Relaxed structures: LaCoH6

In LaCoH6, one La atom in 4 was replaced by Zr, Ba or Nd. All runs used one cell of 32 atoms, in which the atoms and the lattice relaxed.

LaCoH6 (R-3m), relaxed in PBEsol+U (VASP):
{"group": "R-3m", "cell": {"a": 4.489, "c": 10.999}, "sites": [["Co", "3b", 0, 0, 0.5], ["H", "18h", 0.0008, 0.5004, 0.0933], ["La", "3a", 0, 0, 0]]}

LaCoH6 (R-3m), relaxed in LDA (GPAW):
{"group": "R-3m", "cell": {"a": 4.465, "c": 10.915}, "sites": [["Co", "3b", 0, 0, 0.5], ["H", "18h", 0.0004, 0.5002, 0.9068], ["La", "3a", 0, 0, 0]]}

Zr substituting for La in LaCoH6 (R-3m), 1 in 4, spin-polarized, relaxed in PBEsol (our DFT code):
{"group": "R-3m", "cell": {"a": 8.756, "c": 10.864}, "sites": [["Co", "3b", 0, 0, 0.5], ["Co", "9d", 0, 0.5, 0.5], ["H", "18h", 0.086, 0.1721, 0.5714], ["H", "18h", 0.0884, 0.1768, 0.7466], ["H", "36i", 0.0075, 0.2349, 0.095], ["La", "9e", 0, 0.5, 0], ["Zr", "3a", 0, 0, 0]]}

Zr substituting for La in LaCoH6 (R-3m), 1 in 4, spin-polarized, relaxed in r2SCAN (our DFT code):
{"group": "R-3m", "cell": {"a": 8.838, "c": 11.178}, "sites": [["Co", "3b", 0, 0, 0.5], ["Co", "9d", 0, 0.5, 0.5], ["H", "18h", 0.0835, 0.167, 0.5714], ["H", "18h", 0.0912, 0.1824, 0.7469], ["H", "36i", 0.0035, 0.2328, 0.096], ["La", "9e", 0, 0.5, 0], ["Zr", "3a", 0, 0, 0]]}

Ba substituting for La in LaCoH6 (R-3m), 1 in 4, spin-polarized, relaxed in PBEsol (our DFT code):
{"group": "R-3m", "cell": {"a": 9.181, "c": 11.063}, "sites": [["Ba", "3a", 0, 0, 0], ["Co", "3b", 0, 0, 0.5], ["Co", "9d", 0, 0.5, 0.5], ["H", "18h", 0.0813, 0.1625, 0.5741], ["H", "18h", 0.0844, 0.1688, 0.7617], ["H", "36i", 0.0018, 0.258, 0.9044], ["La", "9e", 0, 0.5, 0]]}

Ba substituting for La in LaCoH6 (R-3m), 1 in 4, spin-polarized, relaxed in r2SCAN (our DFT code):
{"group": "R-3m", "cell": {"a": 9.27, "c": 11.472}, "sites": [["Ba", "3a", 0, 0, 0], ["Co", "3b", 0, 0, 0.5], ["Co", "9d", 0, 0.5, 0.5], ["H", "18h", 0.0791, 0.1583, 0.5734], ["H", "18h", 0.0852, 0.1704, 0.7655], ["H", "36i", 0.008, 0.262, 0.9051], ["La", "9e", 0, 0.5, 0]]}

Nd substituting for La in LaCoH6 (R-3m), 1 in 4, spin-polarized, relaxed in PBEsol (our DFT code):
{"group": "R-3m", "cell": {"a": 8.934, "c": 10.973}, "sites": [["Co", "3b", 0, 0, 0.5], ["Co", "9d", 0, 0.5, 0.5], ["H", "18h", 0.0837, 0.1674, 0.5729], ["H", "18h", 0.0843, 0.1686, 0.7575], ["H", "36i", 0.001, 0.2462, 0.0933], ["La", "9e", 0, 0.5, 0], ["Nd", "3a", 0, 0, 0]]}

Nd substituting for La in LaCoH6 (R-3m), 1 in 4, spin-polarized, relaxed in r2SCAN (our DFT code):
{"group": "R-3m", "cell": {"a": 9.029, "c": 11.34}, "sites": [["Co", "3b", 0, 0, 0.5], ["Co", "9d", 0, 0.5, 0.5], ["H", "18h", 0.0813, 0.1626, 0.5725], ["H", "18h", 0.087, 0.174, 0.7576], ["H", "36i", 0.0033, 0.2489, 0.9054], ["La", "9e", 0, 0.5, 0], ["Nd", "3a", 0, 0, 0]]}
